Relaxed structures: C2/c Ta2O5(100) on R-3m Ba3P2O8(0001)

2 cells of Ta2O5(100) on 2 of Ba3P2O8(0001), with [001] along [1-210]; the film is strained by +1.2% and −0.2% in the plane and −0.2% along its normal. The learned potential PET-MAD placed the film on the substrate, for up to three pairs of terminations. DFT then relaxed up to 6 Å on each side of the interface, with the rest of the substrate held and the rest of the film rigid, and the same atoms of each slab alone.

The interface (18 Ba, 108 O, 12 P and 24 Ta atoms), relaxed in r2SCAN+rVV10:
162
Lattice="5.575 0 0 0 9.6562 0 0 0 53.76" pbc="T T F"
Ba 2.788 4.827 7.322
Ba 0.001 9.655 7.322
O 2.78 0.162 7.749
O 5.567 4.99 7.749
O 1.535 2.342 7.756
O 4.044 2.331 7.757
O 1.256 7.159 7.757
O 4.322 7.17 7.756
P 2.786 1.609 8.292
P 5.573 6.437 8.292
O 2.785 1.602 9.835
Ba 0.001 3.222 9.793
O 2.788 4.827 9.847
O 5.572 6.43 9.835
Ba 2.788 8.05 9.793
O 0.001 9.655 9.847
P 0 0 11.387
P 2.788 4.828 11.387
O 0 1.455 11.909
O 1.528 4.101 11.909
O 4.047 4.101 11.909
O 2.787 6.283 11.909
O 1.26 8.929 11.909
O 4.315 8.929 11.909
Ba 2.787 1.609 12.449
Ba 0 6.438 12.449
Ba 0 3.219 14.175
Ba 2.787 8.047 14.175
O 1.26 0.727 14.715
O 4.315 0.727 14.715
O 2.787 3.373 14.715
O 1.528 5.556 14.715
O 4.047 5.556 14.715
O 0 8.201 14.715
P 0 0 15.245
P 2.787 4.828 15.245
O 0 0 16.779
Ba 2.787 1.609 16.795
O 0 3.219 16.811
O 2.787 4.828 16.779
Ba 0 6.438 16.795
O 2.787 8.047 16.811
P 0 3.219 18.346
P 2.787 8.047 18.346
O 1.26 2.491 18.876
O 4.315 2.491 18.876
O 0 4.673 18.876
O 1.528 7.319 18.876
O 4.047 7.319 18.876
O 2.787 9.502 18.876
Ba 0 0 19.416
Ba 2.787 4.828 19.416
Ba 2.787 1.609 21.142
Ba 0 6.438 21.142
O 0.001 1.76 21.654
O 1.265 3.949 21.679
O 4.311 3.95 21.684
O 2.789 6.589 21.65
O 1.524 8.778 21.695
O 4.054 8.778 21.691
P 0.001 3.213 22.187
P 2.789 8.04 22.194
O 0.006 3.182 23.725
O 2.793 7.994 23.732
Ba 5.574 0.051 23.826
O 2.795 1.529 23.815
Ba 2.786 4.863 23.801
O 0.012 6.36 23.808
P 0.003 6.432 25.347
P 2.79 1.613 25.359
O 2.801 3.089 25.817
O 0.004 7.893 25.841
O 1.526 0.921 25.926
O 4.037 0.898 25.934
O 1.256 5.725 25.927
O 4.32 5.723 25.911
Ba 0.006 3.259 26.25
Ba 2.793 8.034 26.257
O 1.441 3.341 28.839
O 4.228 8.069 28.836
O 4.276 3.101 28.904
O 1.488 8.315 28.9
Ta 2.952 4.364 29.547
O 1.65 5.806 29.549
Ta 0.164 7.046 29.54
O 4.435 5.607 29.562
Ta 0.2 2.184 29.767
Ta 2.986 9.233 29.756
O 4.53 0.735 29.906
O 1.74 1.024 29.916
O 2.863 3.856 31.372
O 0.078 7.551 31.369
O 0.1 2.884 31.508
O 2.889 8.534 31.498
O 0.999 0.603 32.782
O 3.787 1.151 32.776
O 1.019 5.446 32.795
O 3.808 5.964 32.788
Ta 2.542 4.484 33.146
Ta 5.328 6.929 33.144
Ta 5.312 2.09 33.201
Ta 2.528 9.322 33.194
O 1.571 2.948 33.977
O 4.336 3.625 33.985
O 1.553 7.783 33.98
O 4.355 8.46 33.978
O 2.656 0.535 35.083
O 5.435 1.217 35.088
O 2.656 5.364 35.083
O 5.435 6.045 35.088
Ta 1.69 2.083 35.889
Ta 4.467 4.518 35.895
Ta 1.69 6.911 35.889
Ta 4.467 9.347 35.895
O 3.214 3.014 36.286
O 0.421 3.562 36.279
O 3.214 7.842 36.286
O 0.421 8.39 36.279
O 4.074 0.386 37.628
O 1.326 1.364 37.627
O 4.074 5.214 37.628
O 1.326 6.193 37.627
O 4.967 3.011 38.975
O 2.175 3.565 38.966
O 4.967 7.84 38.975
O 2.175 8.393 38.966
Ta 0.923 2.06 39.357
Ta 3.699 4.493 39.362
Ta 0.923 6.888 39.357
Ta 3.699 9.321 39.362
O 5.534 0.529 40.166
O 2.737 1.212 40.169
O 5.534 5.357 40.166
O 2.737 6.04 40.169
O 1.053 2.95 41.268
O 3.832 3.631 41.273
O 1.053 7.778 41.268
O 3.832 8.459 41.273
Ta 2.872 2.088 42.078
Ta 0.087 4.487 42.074
Ta 2.872 6.917 42.078
Ta 0.087 9.315 42.074
O 1.603 0.607 42.479
O 4.394 1.141 42.471
O 1.603 5.435 42.479
O 4.394 5.969 42.471
O 2.519 2.795 43.812
O 5.306 3.778 43.807
O 2.519 7.623 43.812
O 5.306 8.606 43.807
O 3.734 0.771 45.587
O 0.947 0.967 45.586
Ta 2.446 2.209 45.608
Ta 5.234 4.363 45.603
O 3.734 5.599 45.587
O 0.947 5.795 45.586
Ta 2.446 7.037 45.608
Ta 5.234 9.191 45.603
O 3.919 3.186 46.409
O 1.128 3.379 46.41
O 3.919 8.014 46.409
O 1.128 8.207 46.41

The strained slab of C2/c Ta2O5(100) alone (60 O and 24 Ta atoms), relaxed in r2SCAN+rVV10:
84
Lattice="5.575 0 0 0 9.6562 0 0 0 30.72" pbc="T T F"
O 4.261 3.183 6.583
O 1.472 3.405 6.582
O 4.261 8.011 6.582
O 1.472 8.234 6.583
O 4.461 0.776 7.429
O 1.674 0.985 7.431
Ta 0.178 2.217 7.381
Ta 2.965 4.368 7.379
O 4.46 5.604 7.43
O 1.673 5.812 7.431
Ta 0.178 7.045 7.381
Ta 2.965 9.197 7.379
O 0.096 2.809 9.174
O 2.884 3.774 9.17
O 0.096 7.637 9.174
O 2.884 8.602 9.169
O 1.026 0.613 10.517
O 3.814 1.14 10.511
O 1.026 5.441 10.517
O 3.814 5.968 10.511
Ta 5.335 2.095 10.907
Ta 2.55 4.488 10.903
Ta 5.335 6.923 10.907
Ta 2.55 9.316 10.903
O 1.576 2.952 11.712
O 4.36 3.627 11.714
O 1.576 7.78 11.712
O 4.36 8.455 11.714
O 2.67 0.535 12.816
O 5.449 1.216 12.821
O 2.67 5.363 12.816
O 5.449 6.045 12.821
Ta 1.705 2.082 13.622
Ta 4.481 4.518 13.628
Ta 1.705 6.91 13.622
Ta 4.481 9.346 13.628
O 3.228 3.013 14.02
O 0.435 3.561 14.012
O 3.228 7.841 14.02
O 0.435 8.389 14.012
O 4.088 0.385 15.362
O 1.34 1.364 15.36
O 4.088 5.213 15.362
O 1.34 6.192 15.36
O 4.981 3.011 16.709
O 2.189 3.564 16.7
O 4.981 7.839 16.709
O 2.189 8.392 16.7
Ta 0.938 2.059 17.09
Ta 3.714 4.492 17.095
Ta 0.938 6.887 17.09
Ta 3.714 9.321 17.095
O 5.549 0.528 17.899
O 2.751 1.212 17.903
O 5.549 5.356 17.899
O 2.751 6.04 17.903
O 1.067 2.949 19.001
O 3.846 3.631 19.007
O 1.067 7.777 19.001
O 3.846 8.459 19.007
Ta 2.886 2.088 19.812
Ta 0.102 4.486 19.807
Ta 2.886 6.916 19.812
Ta 0.102 9.314 19.807
O 1.617 0.606 20.213
O 4.408 1.141 20.205
O 1.617 5.434 20.213
O 4.408 5.969 20.205
O 2.533 2.794 21.546
O 5.321 3.777 21.54
O 2.533 7.622 21.546
O 5.321 8.605 21.54
O 3.748 0.77 23.32
O 0.962 0.966 23.32
Ta 2.461 2.208 23.341
Ta 5.248 4.362 23.337
O 3.748 5.598 23.32
O 0.962 5.794 23.32
Ta 2.461 7.036 23.341
Ta 5.248 9.19 23.337
O 3.933 3.185 24.142
O 1.142 3.378 24.144
O 3.933 8.013 24.142
O 1.142 8.207 24.144
